Relaxed surfaces of InSnCuSe4 (Imma)

Miller indices refer to the conventional cell with roughly a = 7.8 Å, b = 7.8 Å, c = 11.0 Å. A slab's termination, or an adsorbate's site, needn't be the most stable one. Unless it was free, the lattice is the bulk crystal's, which may come from another functional.

A (211) slab (8 Cu, 8 In, 32 Se and 8 Sn atoms), relaxed in r2SCAN with the first 19 atoms held:
56
Lattice="7.8218 0 0 3.9071 12.9548 0 0 0 27.7164" pbc="T T F"
Cu 3.877 10.524 11.81
Se 3.966 0.03 12.14
Se 0.019 0.002 12.214
Se 1.984 6.49 12.209
Se 5.969 6.493 12.223
In 7.863 4.695 13.035
Se 1.935 2.898 13.846
Se 5.92 2.9 13.861
Se 3.938 9.36 13.929
Se 7.885 9.389 13.856
Cu 7.934 11.821 14.259
Sn 7.871 1.159 14.706
In 5.914 7.637 14.706
Sn 9.825 7.637 14.706
Cu 3.894 3.453 15.153
Se 7.89 5.913 15.483
Se 3.942 5.885 15.556
Se 5.908 12.373 15.551
Se 9.892 12.376 15.566
Se 4.151 10.499 6.997
Se 7.849 10.242 7.225
Sn 4.164 2.391 7.87
In 10.034 9.124 8.129
Cu 4.098 12.486 8.215
Sn 5.783 8.833 8.312
Se 3.773 7.049 8.493
Se 2.17 0.703 8.834
Se 5.97 0.554 8.863
Se 7.5 6.891 8.95
In 7.865 11.781 9.607
Cu 6.102 5.217 9.934
Se 4.245 3.648 10.272
Se 7.865 3.46 10.575
Se 5.91 10.044 10.619
Se 9.722 10.017 10.585
Cu 3.937 6.37 10.787
In 1.98 1.698 11.402
Sn 5.934 1.75 11.39
Sn 7.868 8.211 11.384
In 3.983 10.616 16.463
Se 7.872 2.314 17.226
Se 5.829 8.791 17.233
Se 9.88 8.784 17.167
Se 3.972 2.263 17.264
Cu 8.096 4.736 17.633
Cu 7.889 9.89 17.786
In 5.828 0.416 17.994
Sn 4.047 6.825 17.995
Sn 1.999 0.552 18.237
Se 3.908 11.841 18.896
Se 6.074 5.477 19.019
Se 7.832 11.84 19.038
Se 2.108 5.452 19.133
In 4.131 3.785 19.419
Se 1.712 1.757 20.578
Se 3.917 2.094 21.298

A (101) slab (8 Cu, 8 In, 32 Se and 8 Sn atoms), relaxed in r2SCAN:
56
Lattice="7.8218 0 0 0.025 13.5334 0 0 0 27.1397" pbc="T T F"
Sn 3.848 13.482 7.13
Se 7.742 4.541 8.65
Se 1.876 7.839 8.613
Se 5.858 7.814 8.667
Se 1.944 1.031 8.825
Se 5.733 1.026 8.779
Cu 7.746 2.244 8.77
Se 3.922 4.466 8.792
Se 3.86 11.31 8.837
Cu 3.867 8.95 8.921
Se 0.033 11.308 8.888
In 1.902 5.635 10.156
Sn 5.867 5.631 10.218
In 7.819 8.942 10.211
In 3.882 2.295 10.401
Sn 1.9 12.345 10.495
In 5.891 12.349 10.452
Se 1.948 3.445 11.938
Se 3.888 6.735 11.905
Se 7.784 6.727 11.85
Se 3.88 13.507 11.931
Se 5.828 3.425 11.97
Se 1.912 10.092 12.008
Se 5.916 10.09 11.977
Se 7.818 13.482 12.056
Cu 0.015 2.299 12.807
Cu 3.946 8.993 12.874
Sn 3.859 4.573 13.505
Sn 7.78 11.145 13.635
Cu 7.692 6.725 14.266
Cu 3.802 13.419 14.333
Se 3.821 2.236 15.084
Se 1.905 5.626 15.131
Se 7.759 2.211 15.208
Se 5.723 5.628 15.162
Se 7.751 8.983 15.235
Se 1.869 12.273 15.201
Se 5.811 12.293 15.169
Se 3.855 8.991 15.289
Sn 1.916 3.373 16.645
In 5.748 3.369 16.688
In 7.757 13.424 16.738
In 3.82 6.776 16.929
Sn 5.772 10.087 16.922
In 1.915 10.083 16.984
Cu 7.772 6.768 18.218
Se 1.848 1.154 18.314
Se 3.784 4.41 18.252
Se 7.778 4.409 18.303
Se 7.717 11.252 18.348
Se 5.88 1.159 18.361
Cu 3.893 13.474 18.369
Se 1.941 7.879 18.527
Se 5.781 7.904 18.473
Se 3.896 11.177 18.49
Sn 7.791 2.236 20.01

A (211) slab (8 Cu, 8 In, 32 Se and 8 Sn atoms), relaxed in r2SCAN with the first 23 atoms held:
56
Lattice="7.8218 0 0 3.9071 12.9548 0 0 0 26.8996" pbc="T T F"
Se 1.98 4.089 11.339
Se 5.818 4.086 11.325
Se 3.946 10.577 11.334
Se 7.82 10.548 11.408
Cu 0.087 0.054 11.737
Sn 3.932 2.348 12.184
Sn 5.885 8.825 12.184
In 9.796 8.825 12.184
Cu 7.776 4.641 12.631
Se 2.046 0.609 13.044
Se 5.883 0.606 13.03
Se 3.95 7.102 12.961
Se 7.825 7.073 13.035
In 7.847 11.767 13.856
Se 3.962 3.505 14.677
Se 5.904 9.972 14.682
Se 9.741 9.969 14.667
Se 7.836 3.477 14.75
Cu 4.011 5.937 15.08
In 1.99 1.753 15.527
Sn 5.901 1.753 15.527
Sn 7.855 8.231 15.527
Cu 3.877 10.524 15.974
Se 7.842 4.433 7.694
Se 6.006 11.087 7.718
Se 9.654 11.095 7.796
Se 3.906 4.663 7.922
In 3.932 12.459 8.056
Sn 3.902 9.388 8.784
Sn 1.99 3.118 8.917
In 5.848 3.129 8.886
Cu 7.857 6.281 9.126
Cu 7.781 11.763 9.228
Se 3.937 1.214 9.568
Se 5.969 7.56 9.73
Se 9.754 7.554 9.724
Se 7.813 1.368 9.753
In 3.94 5.941 10.464
Se 3.918 0.025 16.319
Se 2.002 6.433 16.302
Se 5.954 6.433 16.342
Se 3.963 12.923 16.432
In 7.885 4.759 17.316
Se 7.827 9.404 18.011
Se 1.94 2.956 18.063
Se 5.76 3.085 18.054
Cu 7.23 11.679 18.186
Se 3.87 9.54 18.268
Sn 9.948 7.615 18.649
In 5.782 7.671 18.686
Cu 3.829 4.224 18.813
Sn 0.701 0.769 18.86
Se 7.907 6.179 19.668
Se 6.244 1.56 19.781
Se 3.925 6.206 19.986
Se 6.077 12.231 20.119

A (110) slab (8 Cu, 8 In, 32 Se and 8 Sn atoms), relaxed in r2SCAN with the first 26 atoms held:
56
Lattice="7.8218 0 0 0.0326 15.6436 0 0 0 25.4131" pbc="T T F"
Sn 5.84 1.925 11.322
Se 3.953 3.863 11.288
Se 7.791 3.86 11.302
In 5.848 5.835 11.322
Se 3.905 7.811 11.343
Sn 5.856 9.746 11.322
Se 3.97 11.685 11.288
Se 7.807 11.682 11.302
In 5.864 13.657 11.322
Se 3.921 15.633 11.343
Se 7.742 7.808 11.357
Se 7.758 15.629 11.357
Cu 1.995 3.807 12.707
Cu 2.012 11.629 12.707
Se 1.935 1.849 14.125
Se 5.809 1.906 14.071
Se 1.947 5.833 14.111
Se 5.821 5.891 14.056
Sn 3.886 7.781 14.091
In 7.797 7.781 14.091
Se 1.951 9.671 14.125
Se 5.825 9.728 14.071
Se 1.963 13.655 14.111
Se 5.837 13.712 14.056
Sn 3.902 15.602 14.091
In 7.813 15.602 14.091
Se 1.84 1.949 8.196
Se 2.024 9.873 8.198
Se 1.955 5.794 8.306
Se 1.781 13.714 8.317
Se 5.842 13.379 8.44
Se 6.061 5.732 8.465
Se 5.814 2.067 8.573
Se 6.104 9.674 8.592
In 3.722 3.787 8.672
Sn 0.107 3.867 8.711
Cu 7.339 7.687 8.745
Sn 0.104 11.68 8.712
In 3.661 11.91 8.677
Cu 1.893 7.87 9.748
Cu 1.821 0.089 9.833
Cu 5.747 3.928 15.595
Cu 5.768 11.801 15.623
Sn 1.949 5.517 16.701
Cu 6.315 7.533 16.713
Se 4.029 7.74 16.742
In 1.968 9.986 16.743
Sn 1.928 13.578 16.705
In 1.914 1.91 16.758
Se 3.854 15.55 16.811
Se 0.145 15.545 16.951
Se 7.803 3.849 17.054
Se 7.819 11.729 17.075
Se 3.831 3.827 17.215
Se 3.837 11.764 17.225
Se 0.61 7.701 17.493

A (121) slab (8 Cu, 8 In, 32 Se and 8 Sn atoms), relaxed in r2SCAN with the first 19 atoms held:
56
Lattice="7.8218 0 0 -3.8659 12.9921 0 0 0 27.6494" pbc="T T F"
Cu -1.871 12.307 11.728
Se -0.08 3.509 12.211
Se 3.905 3.519 12.2
Se -1.931 9.931 12.176
Se 1.943 10.006 12.151
Sn 5.856 5.278 13.006
Se 5.821 0.625 13.837
Se -0.015 7.037 13.813
Se 3.97 7.047 13.802
Se 1.947 0.55 13.861
Cu 1.895 11.241 14.285
In -0.025 2.32 14.673
Sn 3.886 2.32 14.673
In -1.958 8.816 14.673
Cu 2.012 6.391 15.061
Se 1.951 4.015 15.51
Se 5.825 4.09 15.485
Se -0.064 10.585 15.544
Se 3.921 10.595 15.533
Se -2.125 12.52 7.02
Se 1.988 12.669 7.294
In 1.802 7.472 7.487
In 3.693 0.884 8.159
Sn 0.163 1.192 8.343
Cu -2.055 10.611 8.405
Se 2.173 2.965 8.584
Se 6.265 3.114 8.821
Se 3.791 9.401 8.834
Se -0.033 9.494 8.844
Sn 1.95 11.164 9.616
Cu -0.211 4.821 9.809
Se 1.691 6.402 10.234
Se 5.858 6.469 10.551
Se 0.128 12.936 10.597
Se 3.913 12.917 10.62
Cu 1.962 3.985 10.816
In 5.843 1.814 11.293
Sn -0.012 8.239 11.308
In 3.884 8.279 11.324
Sn -1.98 12.334 16.354
Se 1.979 7.693 17.135
Se 0.038 1.121 17.184
Se 3.818 1.117 17.153
Se -1.929 7.734 17.285
Cu 5.72 5.317 17.628
Cu 1.961 12.968 17.706
In 1.9 3.038 17.96
In 0.034 9.564 17.955
Sn 3.929 9.483 18.189
Se -1.948 11.221 18.828
Se -0.12 4.525 19.008
Se 1.938 11.047 19.023
Se 3.837 4.534 19.088
Sn 1.848 6.138 19.202
Se 4.166 8.264 20.552
Se 1.956 7.792 21.129

A (103) slab (16 Cu, 16 In, 64 Se and 16 Sn atoms), relaxed in r2SCAN:
112
Lattice="13.581 0 0 -4.4905 14.9592 0 0 0 27.6784" pbc="T T F"
Sn -2.394 13.546 7.165
Se 12.38 3.466 7.789
Se 4.142 7.389 7.839
Se 11.126 7.672 7.774
Se 10.016 11.198 7.847
Se 2.034 14.841 7.803
Se 8.935 14.88 7.848
Se 5.48 3.677 8.04
Se 3.24 11.159 8.111
Sn -1.394 5.704 8.893
In 3.433 5.14 9.038
Sn 8.202 12.666 9
Cu 8.413 0.498 9.055
In 4.67 1.309 9.055
Cu 6.077 7.93 9.076
In 2.281 8.801 9.057
In 1.215 12.678 9.076
Cu -0.017 2.047 9.238
Cu -2.299 9.507 9.237
Se 9 2.721 9.468
Se 7.837 6.44 9.478
Se 6.707 10.223 9.59
Se 5.646 13.839 9.59
Se -1.157 13.93 9.587
Se 2.298 2.706 9.658
Se 1.033 6.413 9.717
Se 0.008 10.218 9.675
Sn 6.87 4.101 10.318
Sn 4.505 11.526 10.455
Se 12.458 1.644 11.364
Se 4.545 5.395 11.446
Se 11.365 5.467 11.373
Se 10.148 9.213 11.372
Se 9.025 12.887 11.442
Se 5.669 1.772 11.459
Se 3.36 9.183 11.477
Se 2.294 12.869 11.492
Cu -2.222 13.611 11.719
In 10.149 3.017 11.869
In 8.957 6.813 11.888
Cu 0.095 6.138 11.952
In 7.833 10.469 12.132
In 6.735 14.266 12.126
Sn 3.377 3.072 12.212
Sn 1.085 10.498 12.239
Cu 6.788 0.023 12.725
Se 7.981 4.432 12.799
Cu 4.465 7.427 12.806
Se 5.647 11.884 12.896
Se 2.243 0.71 13.023
Se 9.077 0.71 12.971
Se 6.78 8.129 12.999
Se -1.143 11.858 13.03
Se 1.173 4.373 13.154
Se -0.014 8.198 13.165
Sn -0.026 2.034 13.83
Sn -2.314 9.494 13.849
Se 11.255 3.33 14.513
Se 10.068 7.155 14.524
Se 7.894 14.629 14.648
Se 4.461 3.399 14.679
Se 2.165 10.818 14.707
Se 8.998 10.818 14.655
Se 1.104 14.603 14.782
Cu 6.776 4.101 14.872
Se 3.26 7.096 14.879
Cu 4.454 11.505 14.954
Sn 10.156 1.03 15.439
In 3.408 1.059 15.547
Sn 7.864 8.456 15.466
In 0.015 12.221 15.552
Cu 11.146 5.39 15.727
In 2.285 4.716 15.79
In 1.092 8.511 15.809
Cu 8.973 12.877 15.959
Se 7.882 2.345 16.202
Se 6.697 6.133 16.232
Se 5.572 9.756 16.219
Se -2.275 13.6 16.236
Se 4.457 13.618 16.187
Se 1.093 2.315 16.306
Se -0.124 6.061 16.306
Se -1.216 9.884 16.314
Sn 6.737 0.002 17.224
Sn 4.372 7.427 17.361
Se 11.233 1.31 18.003
Se 10.209 5.115 17.961
Se 8.943 8.822 18.02
Se 4.535 1.305 18.088
Se 1.104 12.649 18.089
Se 7.907 12.557 18.092
Se 3.404 5.088 18.2
Se 2.241 8.807 18.21
Cu -0.04 2.022 18.441
Cu -2.322 9.481 18.44
In 8.96 2.727 18.621
Cu 5.164 3.599 18.602
In 7.809 6.388 18.641
In 6.572 10.219 18.624
Cu 2.829 11.03 18.624
In 5.536 13.81 18.603
Sn -1.451 13.822 18.679
Sn -0.946 5.824 18.785
Se 8.001 0.369 19.568
Se 5.761 7.851 19.638
Se 1.225 0.33 19.832
Se 7.099 4.139 19.839
Se -2.184 11.607 19.83
Se 0.116 3.857 19.904
Se -1.138 8.062 19.89
Se 4.717 11.647 19.875
Sn 9.144 12.941 20.514

A (110) slab (8 Cu, 8 In, 32 Se and 8 Sn atoms), relaxed in r2SCAN:
56
Lattice="7.8218 0 0 0.0326 15.6436 0 0 0 25.4818" pbc="T T F"
Se 1.897 1.994 7.019
Se 5.885 5.615 7.138
Se 1.903 5.724 7.082
Se 5.88 1.956 7.311
Sn 0.063 3.846 7.542
In 3.815 3.839 7.46
Cu 1.922 7.128 8.942
Cu 1.904 0.739 9
Se 4.029 11.696 9.607
Se 0.026 11.696 9.738
In 5.804 5.907 9.845
Se 7.68 7.871 9.928
Sn 5.812 1.891 9.98
Se 3.935 7.876 9.966
Se 3.945 15.589 10.018
Se 7.727 15.598 10.017
Se 3.958 3.863 10.104
Se 7.757 3.867 10.148
Sn 5.927 9.994 10.245
In 5.925 13.468 10.223
Cu 2.11 11.622 11.14
Cu 1.988 3.775 11.447
Se 5.829 5.917 12.642
Se 1.965 9.689 12.62
Se 1.974 13.615 12.625
Se 5.812 1.884 12.742
Se 1.944 5.856 12.74
Sn 3.886 7.761 12.707
In 7.801 7.766 12.7
Se 1.927 1.823 12.84
Sn 3.902 15.622 12.774
In 7.809 15.617 12.782
Se 5.814 9.768 12.856
Se 5.823 13.694 12.862
Cu 5.768 3.964 14.035
Cu 5.678 11.761 14.342
Sn 1.861 13.389 15.237
Se 7.82 3.872 15.334
In 1.864 9.916 15.259
Se 3.798 3.876 15.378
Sn 1.944 5.848 15.502
Se 0.062 7.786 15.465
Se 3.843 7.794 15.464
Se 3.853 15.507 15.516
In 1.952 1.832 15.636
Se 0.108 15.512 15.554
Se 7.762 11.687 15.744
Se 3.759 11.687 15.875
Cu 5.834 0.612 16.539
Cu 5.852 7 16.482
Sn 7.693 3.894 17.94
In 3.941 3.9 18.022
Se 1.875 5.783 18.171
Se 1.871 2.124 18.344
Se 5.852 2.016 18.4
Se 5.859 5.746 18.462
